Relaxed structures from a DFT study of SiI3 adsorbed on Ru/Si-terminated CsCl-type RuSi(110)

They can include metastable forms and reference structures, such as a clean host or a free molecule. Learned potentials proposed many of the starting structures, and made any amorphous part.

A slab (I3Ru32Si33), relaxed in rev-vdW-DF2 with the first 32 atoms held:
68
Lattice="10.1525 0 0 -3.3842 9.5719 0 0 0 22.5" pbc="T T F"
Ru 0.846 1.196 6
Si 3.384 1.196 6
Ru 5.922 1.196 6
Si 8.46 1.196 6
Si 0 3.59 6
Ru 2.538 3.59 6
Si 5.076 3.59 6
Ru 7.614 3.59 6
Ru -0.846 5.982 6
Si 1.692 5.982 6
Ru 4.23 5.982 6
Si 6.768 5.982 6
Si -1.692 8.375 6
Ru 0.846 8.375 6
Si 3.384 8.375 6
Ru 5.922 8.375 6
Si 0 0 8.072
Ru 2.538 0 8.072
Si 5.076 0 8.072
Ru 7.614 0 8.072
Ru -0.846 2.393 8.072
Si 1.692 2.393 8.072
Ru 4.23 2.393 8.072
Si 6.768 2.393 8.072
Si -1.692 4.786 8.072
Ru 0.846 4.786 8.072
Si 3.384 4.786 8.072
Ru 5.922 4.786 8.072
Ru -2.538 7.179 8.072
Si 0 7.179 8.072
Ru 2.538 7.179 8.072
Si 5.076 7.179 8.072
Ru 0.873 1.166 10.11
Ru 5.875 1.229 10.122
Ru 2.535 3.589 10.124
Ru 7.619 3.592 10.091
Ru -0.797 5.954 10.126
Ru 4.227 5.985 10.081
Ru 0.815 8.393 10.127
Ru 5.923 8.377 10.08
Si 3.376 1.174 10.201
Si 8.447 1.193 10.169
Si -0.013 3.586 10.2
Si 5.099 3.613 10.171
Si 1.698 5.994 10.204
Si 6.771 5.982 10.167
Si -1.697 8.357 10.199
Si 3.386 8.381 10.177
Ru 7.612 0.011 12.12
Si 1.641 2.372 12.117
Ru 9.285 2.351 12.117
Ru 5.936 4.801 12.121
Ru 7.594 7.15 12.112
Ru 2.566 7.206 12.127
Ru 4.193 2.413 12.23
Ru 0.857 4.776 12.235
Si 3.424 4.839 12.153
Si 0 7.161 12.236
Ru -0.849 9.554 12.241
Si 5.115 0.03 12.274
Si 6.743 2.385 12.304
Si 8.459 4.765 12.279
Si 5.091 7.216 12.332
Si 6.73 9.528 12.265
Si 3.593 2.587 14.468
I 1.438 4.256 14.92
I 2.496 0.255 15.045
I 4.988 3.145 16.446

A slab (I3Ru32Si33), relaxed in rev-vdW-DF2 with the first 32 atoms held:
68
Lattice="10.1525 0 0 -3.3842 9.5719 0 0 0 22.5" pbc="T T F"
Ru 0.846 1.196 6
Si 3.384 1.196 6
Ru 5.922 1.196 6
Si 8.46 1.196 6
Si 0 3.59 6
Ru 2.538 3.59 6
Si 5.076 3.59 6
Ru 7.614 3.59 6
Ru -0.846 5.982 6
Si 1.692 5.982 6
Ru 4.23 5.982 6
Si 6.768 5.982 6
Si -1.692 8.375 6
Ru 0.846 8.375 6
Si 3.384 8.375 6
Ru 5.922 8.375 6
Si 0 0 8.072
Ru 2.538 0 8.072
Si 5.076 0 8.072
Ru 7.614 0 8.072
Ru -0.846 2.393 8.072
Si 1.692 2.393 8.072
Ru 4.23 2.393 8.072
Si 6.768 2.393 8.072
Si -1.692 4.786 8.072
Ru 0.846 4.786 8.072
Si 3.384 4.786 8.072
Ru 5.922 4.786 8.072
Ru -2.538 7.179 8.072
Si 0 7.179 8.072
Ru 2.538 7.179 8.072
Si 5.076 7.179 8.072
Ru 0.819 1.216 10.114
Ru 5.952 1.17 10.105
Ru 2.514 3.614 10.114
Ru 7.599 3.601 10.115
Ru -0.812 5.963 10.105
Ru 4.264 5.958 10.127
Ru 0.848 8.374 10.091
Ru 5.891 8.39 10.114
Si 3.379 1.194 10.171
Si 8.456 1.179 10.18
Si 0.015 3.6 10.18
Si 5.068 3.585 10.199
Si 1.703 5.993 10.197
Si 6.77 5.992 10.199
Si -1.692 8.381 10.171
Si 3.378 8.361 10.197
Ru 2.532 0.004 12.128
Ru 4.218 2.354 12.11
Ru -2.505 7.203 12.11
Ru 2.534 7.182 12.136
Si 6.73 2.371 12.152
Ru 9.262 2.425 12.19
Si -1.684 4.829 12.152
Ru 0.863 4.788 12.221
Si 3.391 4.766 12.235
Ru 5.92 4.788 12.233
Si 5.097 7.179 12.235
Ru 4.234 9.555 12.221
Si 0.025 0.017 12.274
Si 1.685 2.364 12.274
Si 0.002 7.216 12.279
Si 1.658 9.557 12.278
Si 8.835 2.724 14.487
I 6.512 4.367 14.917
I 7.561 0.122 14.987
I 0.715 4.794 14.987

A slab (I3Ru32Si33), relaxed in rev-vdW-DF2 with the first 32 atoms held:
68
Lattice="10.1525 0 0 -3.3842 9.5719 0 0 0 22.5" pbc="T T F"
Ru 0.846 1.196 6
Si 3.384 1.196 6
Ru 5.922 1.196 6
Si 8.46 1.196 6
Si 0 3.59 6
Ru 2.538 3.59 6
Si 5.076 3.59 6
Ru 7.614 3.59 6
Ru -0.846 5.982 6
Si 1.692 5.982 6
Ru 4.23 5.982 6
Si 6.768 5.982 6
Si -1.692 8.375 6
Ru 0.846 8.375 6
Si 3.384 8.375 6
Ru 5.922 8.375 6
Si 0 0 8.072
Ru 2.538 0 8.072
Si 5.076 0 8.072
Ru 7.614 0 8.072
Ru -0.846 2.393 8.072
Si 1.692 2.393 8.072
Ru 4.23 2.393 8.072
Si 6.768 2.393 8.072
Si -1.692 4.786 8.072
Ru 0.846 4.786 8.072
Si 3.384 4.786 8.072
Ru 5.922 4.786 8.072
Ru -2.538 7.179 8.072
Si 0 7.179 8.072
Ru 2.538 7.179 8.072
Si 5.076 7.179 8.072
Ru 0.875 1.178 10.119
Ru 5.895 1.214 10.116
Ru 2.563 3.57 10.116
Ru 7.617 3.588 10.088
Ru -0.843 5.985 10.088
Ru 4.228 5.984 10.088
Ru 0.819 8.396 10.119
Ru 5.924 8.379 10.087
Si 3.374 1.182 10.21
Si 8.458 1.196 10.182
Si -0.003 3.591 10.182
Si 5.093 3.612 10.17
Si 1.693 5.981 10.182
Si 6.767 5.98 10.17
Si -1.702 8.361 10.195
Si 3.386 8.373 10.182
Ru 9.3 2.391 12.126
Ru 0.839 4.794 12.129
Ru 5.924 4.789 12.118
Ru 2.539 7.173 12.126
Ru 7.596 7.153 12.121
Ru 4.241 9.568 12.127
Si 1.673 2.427 12.232
Ru 4.228 2.39 12.233
Si -0.001 7.162 12.238
Ru -0.856 9.557 12.226
Si 1.732 9.567 12.235
Si 6.753 9.565 12.238
Si 6.769 2.384 12.262
Si 3.376 4.784 12.259
Si 8.462 4.773 12.286
Si 5.064 7.177 12.285
Si 4.119 2.262 14.582
I 2.605 0.101 15.001
I 2.894 3.987 15.933
I 6.14 1.723 15.965
